Relaxed crystal structures

Sr2Ga2O5 (Pbca), relaxed in r2SCAN+rVV10:
{"group": "Pbca", "cell": {"a": 9.424, "b": 10.443, "c": 10.112}, "sites": [["Sr", "8c", -0.0035, 0.2107, -0.0114], ["Sr", "8c", 0.2483, 0.2105, 0.245], ["Ga", "8c", 0.0473, 0.0376, 0.7169], ["Ga", "8c", 0.2266, 0.5169, 0.966], ["O", "8c", 0.0017, 0.7047, 0.7636], ["O", "8c", 0.0781, 0.0631, 0.3774], ["O", "8c", 0.1045, 0.5335, 0.3794], ["O", "8c", 0.2275, 0.0439, 0.6373], ["O", "8c", 0.2399, 0.6909, 0.9843]]}

Sr2Ga2O5 (Pbca), relaxed in r2SCAN:
{"group": "Pbca", "cell": {"a": 9.491, "b": 10.518, "c": 10.131}, "sites": [["Sr", "8c", -0.0025, 0.2156, -0.0089], ["Sr", "8c", 0.2484, 0.2131, 0.2452], ["Ga", "8c", 0.0464, 0.0362, 0.7192], ["Ga", "8c", 0.2273, 0.5152, 0.9656], ["O", "8c", 0.0023, 0.7023, 0.7596], ["O", "8c", 0.0798, 0.0626, 0.3747], ["O", "8c", 0.1058, 0.5378, 0.3793], ["O", "8c", 0.2229, 0.0462, 0.636], ["O", "8c", 0.2404, 0.6882, 0.984]]}
